Relaxed structures: Fd-3m ZnAl2S4(111) on P-3m1 HfS2(0001)

2 cells of ZnAl2S4(111) on 8 of HfS2(0001), with [1-10] along [11-20]; the film is strained by +2.9% and +2.9% in the plane and −1.3% along its normal. The learned potential PET-MAD placed the film on the substrate, for up to three pairs of terminations. DFT then relaxed up to 6 Å on each side of the interface, with the rest of the substrate held and the rest of the film rigid, and the same atoms of each slab alone.

The strained slab of Fd-3m ZnAl2S4(111) alone (32 Al, 64 S and 16 Zn atoms), relaxed in r2SCAN+rVV10:
112
Lattice="7.2596 0 0 0 12.5741 0 0 0 34.56" pbc="T T F"
Al 3.629 0.012 6.631
Zn -0.001 2.35 7.153
S 1.863 1.033 7.332
S 5.395 1.034 7.331
S 7.258 4.483 7.26
S 1.621 7.307 7.285
S 5.634 7.307 7.285
S 3.628 10.561 7.346
S 3.629 4.21 7.441
Zn 3.628 8.1 7.395
S 7.256 10.539 7.479
Al 1.821 5.321 8.605
Al 5.436 5.321 8.605
Al 7.257 8.393 8.637
Al 3.629 2.331 8.829
Al 1.703 11.445 8.826
Al 5.552 11.447 8.827
S 3.626 0.043 9.94
S 7.258 6.318 9.987
S 1.919 3.279 10.127
S 5.336 3.28 10.129
S 3.628 6.146 10.1
S 5.583 9.509 10.148
S 7.258 12.485 10.149
S 1.671 9.509 10.15
Zn 7.257 2.175 10.882
Zn 3.628 8.357 10.87
Al 3.626 4.228 11.593
Al 7.256 10.514 11.593
Zn 3.628 0.037 12.339
Zn 7.258 6.324 12.339
S 3.623 2.297 13.07
S 1.952 5.189 13.07
S 5.305 5.196 13.073
S 7.253 8.584 13.07
S 1.675 11.483 13.073
S 5.582 11.476 13.07
S 7.256 2.13 13.169
S 3.626 8.417 13.169
Al 7.257 0.035 14.437
Al 1.813 3.178 14.437
Al 5.442 3.179 14.437
Al 3.627 6.322 14.437
Al 1.812 9.466 14.437
Al 5.443 9.465 14.437
S 3.629 4.228 15.705
S 7.258 10.515 15.705
S 1.67 1.17 15.802
S 5.578 1.161 15.799
S 0.001 4.061 15.801
S 1.949 7.448 15.799
S 5.3 7.457 15.802
S 3.631 10.348 15.801
Zn 3.623 0.034 16.535
Zn 7.252 6.321 16.535
Al 7.256 2.132 17.279
Al 3.626 8.419 17.279
Zn 3.628 4.228 18.024
Zn 7.258 10.515 18.024
S 7.253 0.201 18.756
S 1.675 3.1 18.759
S 5.582 3.094 18.756
S 3.623 6.488 18.756
S 1.952 9.381 18.756
S 5.305 9.387 18.759
S 3.626 0.034 18.855
S 7.256 6.321 18.855
Al 1.812 1.083 20.123
Al 5.443 1.083 20.123
Al 7.257 4.226 20.123
Al 1.813 7.37 20.123
Al 5.442 7.37 20.123
Al 3.627 10.513 20.123
S 7.258 2.132 21.39
S 3.629 8.419 21.39
S 3.631 1.966 21.486
S 1.67 5.362 21.488
S 5.578 5.352 21.485
S 0.001 8.253 21.486
S 1.949 11.639 21.485
S 5.3 11.649 21.488
Zn 3.623 4.225 22.221
Zn 7.252 10.512 22.221
Al 3.626 0.036 22.965
Al 7.256 6.323 22.965
Zn 7.255 2.206 23.679
Zn 3.627 8.372 23.67
S 1.95 1.045 24.401
S 5.303 1.045 24.401
S 1.71 7.267 24.425
S 5.543 7.268 24.425
S 3.626 10.64 24.4
S 7.256 4.404 24.455
S 3.628 4.234 24.566
S 7.258 10.512 24.609
Al 7.258 8.222 25.715
Al 1.925 11.683 25.72
Al 5.333 11.681 25.72
Al 3.627 2.163 25.912
Al 5.444 5.225 25.95
Al 1.813 5.224 25.952
S 3.629 0.022 27.067
S 7.257 6.339 27.107
Zn 7.253 2.47 27.186
S 1.77 9.525 27.191
S 5.487 9.525 27.194
S 0.004 12.566 27.192
S 2.004 3.245 27.266
S 5.245 3.25 27.266
S 3.629 6.057 27.303
Zn 3.628 8.19 27.391
Al -0.001 10.541 27.916
